Relaxed surfaces of Lu2Zr4Ga3N3 (Cmcm)

Miller indices refer to the conventional cell with roughly a = 9.9 Å, b = 5.7 Å, c = 14.1 Å. A slab's termination, or an adsorbate's site, needn't be the most stable one. Unless it was free, the lattice is the bulk crystal's, which may come from another functional.

A (310) slab (24 Ga, 16 Lu, 24 N and 32 Zr atoms), relaxed in r2SCAN with the first 38 atoms held:
96
Lattice="9.9318 0 0 0 14.0352 0 0 0 28.1506" pbc="T T F"
Zr 6.631 8.212 11.709
Zr 6.631 12.841 11.709
Ga 3.746 3.509 11.934
Ga 9.534 3.509 11.916
N 1.675 0 12.623
N 4.974 0 12.643
N 1.675 7.018 12.623
N 4.974 7.018 12.643
N 8.274 0 12.662
N 8.274 7.018 12.662
Ga 0.415 10.526 13.369
Ga 6.203 10.526 13.351
Zr 3.317 1.194 13.576
Zr 9.921 1.194 13.606
Lu 6.651 1.409 13.609
Lu 6.651 5.609 13.609
Zr 3.317 5.823 13.576
Zr 9.921 5.823 13.606
Ga 1.661 3.509 14.087
Ga 3.325 10.526 14.063
Zr 4.996 8.212 14.544
Lu 8.267 8.427 14.541
Lu 8.267 12.626 14.541
Zr 4.996 12.841 14.544
Zr 1.668 8.212 14.574
Zr 1.668 12.841 14.574
Ga 4.571 3.509 14.782
Ga 8.715 3.509 14.8
N 0.011 0 15.508
N 3.31 0 15.528
N 6.644 0 15.488
N 0.011 7.018 15.508
N 3.31 7.018 15.528
N 6.644 7.018 15.488
Ga 1.239 10.526 16.216
Ga 5.383 10.526 16.234
Zr 8.286 1.194 16.442
Zr 8.286 5.823 16.442
Ga 0.458 10.526 7.9
Ga 6.208 10.526 7.895
Ga 3.305 10.526 8.27
Lu 8.294 8.478 8.886
Lu 8.294 12.575 8.886
Zr 1.668 8.185 8.978
Zr 4.986 8.214 8.959
Zr 4.986 12.839 8.959
Zr 1.668 12.868 8.978
N 0.013 0.009 9.731
N 3.32 0.038 9.748
N 0.013 7.009 9.731
N 3.32 6.98 9.748
N 6.65 7.042 9.717
N 6.65 14.01 9.717
Ga 1.234 10.526 10.508
Ga 5.381 10.526 10.524
Zr 8.265 1.152 10.711
Zr 8.265 5.866 10.711
Zr 4.992 1.187 10.769
Lu 1.684 1.361 10.777
Lu 1.684 5.657 10.777
Zr 4.992 5.831 10.769
Ga 6.666 3.509 11.27
Ga 8.291 10.526 11.251
Zr 0.038 8.228 11.718
Lu 3.306 8.443 11.726
Lu 3.306 12.61 11.726
Zr 0.038 12.825 11.718
Zr 4.947 1.211 16.432
Lu 1.68 1.425 16.424
Lu 1.68 5.593 16.424
Zr 4.947 5.807 16.432
Ga 6.626 3.509 16.9
Ga 8.251 10.526 16.881
Zr 6.653 8.17 17.44
Zr 9.925 8.205 17.382
Lu 3.301 8.378 17.373
Lu 3.301 12.674 17.373
Zr 9.925 12.848 17.382
Zr 6.653 12.883 17.44
Ga 3.752 3.509 17.643
Ga 9.537 3.509 17.627
N 8.267 0.025 18.434
N 4.973 7.027 18.419
N 8.267 6.993 18.434
N 1.665 7.056 18.402
N 1.665 13.997 18.402
N 4.973 14.026 18.419
Zr 0 1.196 19.191
Zr 3.318 1.168 19.172
Zr 0 5.822 19.191
Zr 3.318 5.85 19.172
Lu 6.623 1.46 19.265
Lu 6.623 5.557 19.265
Ga 1.68 3.509 19.881
Ga 4.527 3.509 20.25
Ga 8.709 3.509 20.255

A (010) slab (24 Ga, 16 Lu, 24 N and 32 Zr atoms), relaxed in r2SCAN with the first 38 atoms held:
96
Lattice="9.9233 0 0 0 14.0352 0 0 0 28.141" pbc="T T F"
Lu 0 1.409 11.704
Lu 0 5.609 11.704
Ga 2.907 10.526 11.917
Ga 7.016 10.526 11.917
N 1.631 0 12.637
N 4.962 0 12.637
N 8.292 0 12.637
N 1.631 7.018 12.637
N 4.962 7.018 12.637
N 8.292 7.018 12.637
Ga 2.907 3.509 13.356
Ga 7.016 3.509 13.356
Zr 3.325 8.212 13.606
Zr 6.598 8.212 13.606
Lu 0 8.427 13.569
Lu 0 12.626 13.569
Zr 3.325 12.841 13.606
Zr 6.598 12.841 13.606
Ga 0 3.509 14.087
Ga 4.962 10.526 14.054
Zr 1.637 1.194 14.535
Zr 8.287 1.194 14.535
Zr 1.637 5.823 14.535
Zr 8.287 5.823 14.535
Lu 4.962 1.409 14.572
Lu 4.962 5.609 14.572
Ga 2.055 10.526 14.785
Ga 7.869 10.526 14.785
N 0 0 15.504
N 3.331 0 15.504
N 6.593 0 15.504
N 0 7.018 15.504
N 3.331 7.018 15.504
N 6.593 7.018 15.504
Ga 2.055 3.509 16.224
Ga 7.869 3.509 16.224
Lu 4.962 8.427 16.437
Lu 4.962 12.626 16.437
Ga 3.16 3.509 8.111
Ga 6.763 3.509 8.111
Ga 0 3.509 8.366
Lu 4.962 1.235 8.828
Lu 4.962 5.783 8.828
Zr 1.655 1.193 8.944
Zr 8.268 1.193 8.944
Zr 1.655 5.824 8.944
Zr 8.268 5.824 8.944
N 3.278 7.067 9.732
N 6.645 7.067 9.732
N 3.278 13.986 9.732
N 6.645 13.986 9.732
N 0 0.009 9.771
N 0 7.009 9.771
Ga 1.969 3.509 10.568
Ga 7.954 3.509 10.568
Lu 4.962 8.379 10.733
Lu 4.962 12.674 10.733
Ga 4.962 3.509 10.822
Zr 1.615 8.214 10.779
Zr 8.308 8.214 10.779
Zr 1.615 12.839 10.779
Zr 8.308 12.839 10.779
Ga 0 10.526 11.288
Zr 3.327 1.226 11.69
Zr 6.596 1.226 11.69
Zr 3.327 5.792 11.69
Zr 6.596 5.792 11.69
Zr 1.635 8.243 16.451
Zr 8.288 8.243 16.451
Zr 1.635 12.809 16.451
Zr 8.288 12.809 16.451
Ga 4.962 3.509 16.853
Ga 0 10.526 17.319
Zr 3.346 1.196 17.362
Zr 6.577 1.196 17.362
Lu 0 1.361 17.408
Lu 0 5.656 17.408
Zr 3.346 5.822 17.362
Zr 6.577 5.822 17.362
Ga 2.993 10.526 17.573
Ga 6.93 10.526 17.573
N 1.683 0.05 18.409
N 8.24 0.05 18.409
N 1.683 6.968 18.409
N 4.962 7.027 18.37
N 8.24 6.968 18.409
N 4.962 14.026 18.37
Zr 3.306 8.211 19.197
Zr 6.617 8.211 19.197
Zr 3.306 12.842 19.197
Zr 6.617 12.842 19.197
Lu 0 8.253 19.313
Lu 0 12.8 19.313
Ga 4.962 10.526 19.775
Ga 1.802 10.526 20.03
Ga 8.122 10.526 20.03

A (110) slab (18 Ga, 12 Lu, 18 N and 24 Zr atoms), relaxed in r2SCAN:
72
Lattice="5.7308 0 0 0 14.0352 0 0 0 28.5225" pbc="T T F"
Lu 1.768 8.249 7.533
Lu 1.768 12.804 7.533
Zr 3.982 1.177 7.725
Zr 3.982 5.841 7.725
N 5.701 -0.001 7.839
N 5.701 7.019 7.839
Ga 3.483 10.526 8.107
Ga 2.542 3.509 8.522
Ga 5.103 3.509 8.904
N 2.908 7.03 9.194
N 2.908 14.023 9.194
Zr 1.002 1.221 9.283
Zr 1.002 5.797 9.283
Zr 4.776 8.287 9.336
Ga 0.905 10.526 9.274
Zr 4.776 12.766 9.336
Ga 3.666 10.526 10.83
Zr 1.961 8.225 10.924
Zr 1.961 12.827 10.924
Lu 3.852 1.41 10.977
Ga 1.286 3.509 11.004
Lu 3.852 5.608 10.977
N 5.729 7.057 10.95
N 5.729 13.996 10.95
Zr 0.945 1.171 12.606
Zr 0.945 5.847 12.606
N 2.889 7.034 12.579
Lu 4.779 8.422 12.625
Ga 1.396 10.526 12.552
Lu 4.779 12.631 12.625
N 2.889 14.019 12.579
Ga 5.05 3.509 13.077
Ga 2.163 3.509 13.796
Zr 3.826 1.202 14.235
Zr 3.826 5.816 14.235
N 0.01 0 14.261
N 0.01 7.018 14.261
Zr 1.924 8.219 14.287
Zr 1.924 12.834 14.287
Ga 3.587 10.526 14.726
Ga 0.701 10.526 15.446
N 2.862 0.017 15.943
Lu 0.972 1.404 15.897
Lu 0.972 5.613 15.897
N 2.862 7.001 15.943
Zr 4.806 8.189 15.916
Zr 4.806 12.864 15.916
Ga 4.354 3.509 15.971
Lu 1.898 8.428 17.546
Ga 4.465 10.526 17.519
Lu 1.898 12.625 17.546
N 0.022 0.04 17.572
Zr 3.79 1.208 17.598
Zr 3.79 5.81 17.598
N 0.022 6.978 17.572
Ga 2.085 3.509 17.693
Zr 0.975 1.269 19.186
Ga 4.845 3.509 19.249
Zr 0.975 5.748 19.186
Zr 4.748 8.238 19.239
Zr 4.748 12.815 19.239
N 2.843 0.013 19.329
N 2.843 7.005 19.329
Ga 0.647 10.526 19.618
Ga 3.208 10.526 20
Ga 2.267 3.509 20.416
N 0.049 0.001 20.684
N 0.049 7.016 20.684
Zr 1.769 8.195 20.797
Zr 1.769 12.858 20.797
Lu 3.983 1.231 20.989
Lu 3.983 5.786 20.989

A (100) slab (18 Ga, 12 Lu, 18 N and 24 Zr atoms), relaxed in r2SCAN with the first 24 atoms held:
72
Lattice="5.7357 0 0 0 14.0352 0 0 0 28.4939" pbc="T T F"
N 2.868 0 12.582
Zr 4.767 1.194 12.587
Zr 4.767 5.823 12.587
N 2.868 7.018 12.582
Zr 0.969 8.212 12.587
Zr 0.969 12.841 12.587
Ga 0.719 3.509 13.005
Ga 5.017 10.526 13.005
Ga 3.587 3.509 13.858
Ga 2.149 10.526 13.858
N 0 0 14.281
Zr 1.899 1.194 14.276
Zr 1.899 5.823 14.276
N 0 7.018 14.281
Zr 3.837 8.212 14.276
Zr 3.837 12.841 14.276
N 2.868 0 15.912
Lu 4.803 1.409 15.912
Ga 1.45 3.509 15.912
Lu 4.803 5.609 15.912
N 2.868 7.018 15.912
Lu 0.933 8.427 15.912
Ga 4.286 10.526 15.912
Lu 0.933 12.626 15.912
Zr 1.762 1.154 7.678
Zr 1.762 5.864 7.678
Zr 3.974 8.171 7.678
Zr 3.974 12.881 7.678
N 0 0 7.798
N 0 7.018 7.798
Ga 3.212 3.509 8.448
Ga 2.524 10.526 8.448
Ga 0.678 3.509 8.871
Ga 5.058 10.526 8.871
N 2.868 0 9.245
N 2.868 7.018 9.245
Zr 4.757 1.246 9.299
Zr 4.757 5.772 9.299
Zr 0.979 8.263 9.299
Zr 0.979 12.79 9.299
N 0 0 10.935
Lu 1.926 1.406 10.939
Lu 1.926 5.612 10.939
N 0 7.018 10.935
Lu 3.81 8.423 10.939
Lu 3.81 12.629 10.939
Ga 4.391 3.509 11.004
Ga 1.345 10.526 11.004
N 0 0 17.566
Zr 1.919 1.203 17.567
Zr 1.919 5.814 17.567
N 0 7.018 17.566
Zr 3.816 8.221 17.567
Zr 3.816 12.832 17.567
Ga 3.688 3.509 17.718
Ga 2.048 10.526 17.718
Zr 4.74 1.228 19.225
Ga 0.824 3.509 19.209
Zr 4.74 5.789 19.225
Zr 0.996 8.246 19.225
Ga 4.912 10.526 19.209
Zr 0.996 12.807 19.225
N 2.868 0 19.401
N 2.868 7.018 19.401
Ga 3.538 3.509 20.441
Ga 2.198 10.526 20.441
N 0 0 20.659
N 0 7.018 20.659
Lu 1.749 1.27 20.943
Lu 1.749 5.747 20.943
Lu 3.986 8.288 20.943
Lu 3.986 12.765 20.943

A (021) slab (24 Ga, 16 Lu, 24 N and 32 Zr atoms), relaxed in r2SCAN with the first 44 atoms held:
96
Lattice="9.9233 0 0 4.9616 14.3252 0 0 0 27.6731" pbc="T T F"
Zr 8.287 6.703 11.616
Zr 11.56 6.703 11.616
Lu 4.962 6.921 11.624
N 6.593 12.603 11.833
N 9.923 12.603 11.833
N 13.254 12.603 11.833
Lu 9.923 3.959 12.041
Zr 3.325 4.177 12.049
Zr 6.598 4.177 12.049
Ga 9.923 8.881 12.519
Lu 4.962 11.036 12.464
Zr 8.287 11.239 12.543
Zr 11.56 11.239 12.543
Ga 2.907 1.571 13.24
Ga 7.016 1.571 13.24
N 4.962 5.153 13.237
N 8.292 5.153 13.237
N 11.554 5.153 13.237
Ga 7.016 8.735 13.235
Ga 12.83 8.735 13.235
Zr 6.598 13.393 13.932
Zr 13.248 13.393 13.932
Ga 9.923 1.425 13.956
Lu 9.923 13.596 14.011
Zr 3.325 6.129 14.426
Zr 6.598 6.129 14.426
Lu 9.923 6.347 14.433
N 4.962 12.029 14.642
N 8.292 12.029 14.642
N 11.554 12.029 14.642
Lu 4.962 3.385 14.851
Zr 1.637 3.603 14.859
Zr 8.287 3.603 14.859
Ga 4.962 8.307 15.329
Lu 9.923 10.461 15.274
Zr 6.598 10.664 15.353
Zr 13.248 10.664 15.353
Ga 2.055 0.997 16.049
Ga 7.869 0.997 16.049
N 3.331 4.579 16.047
N 6.593 4.579 16.047
N 9.923 4.579 16.047
Ga 7.869 8.161 16.045
Ga 11.978 8.161 16.045
Ga 3.181 2.618 8.105
Ga 6.742 2.618 8.105
Lu 4.962 0.222 8.333
Ga 9.923 2.574 8.304
Zr 1.653 0.221 8.473
Zr 8.27 0.221 8.473
N 8.252 13.137 8.989
N 11.595 13.137 8.989
N 4.962 13.241 9.058
Lu 4.962 4.742 9.209
Zr 1.652 4.709 9.357
Zr 8.271 4.709 9.357
Lu 9.923 11.619 9.732
Zr 6.571 11.846 9.77
Zr 13.275 11.846 9.77
Ga 4.962 9.552 9.878
N 3.281 5.685 10.41
N 6.643 5.685 10.41
N 9.923 5.684 10.42
Ga 1.963 2.143 10.521
Ga 7.96 2.143 10.521
Ga 7.399 9.276 10.577
Ga 12.447 9.276 10.577
Ga 4.962 2.111 10.708
Zr 8.293 14.009 11.15
Zr 11.553 14.009 11.15
Lu 4.962 14.198 11.266
Ga 4.962 0.868 16.675
Zr 8.309 12.815 16.716
Zr 11.538 12.815 16.716
Lu 4.962 12.936 16.829
Zr 8.278 5.602 17.193
Zr 11.569 5.602 17.193
Lu 4.962 5.822 17.21
N 6.62 11.45 17.531
N 9.923 11.448 17.473
N 13.226 11.45 17.531
Zr 3.358 3.058 17.643
Zr 6.566 3.058 17.643
Lu 9.923 2.9 17.673
Zr 8.267 10.121 18.042
Zr 11.58 10.121 18.042
Lu 4.962 9.886 18.051
Ga 9.923 7.797 18.284
N 1.659 4.026 18.908
N 8.264 4.026 18.908
N 4.962 4.071 18.896
Ga 2.869 7.686 18.868
Ga 7.054 7.686 18.868
Zr 3.272 5.062 19.803
Zr 6.652 5.062 19.803
Lu 9.923 5.227 19.915
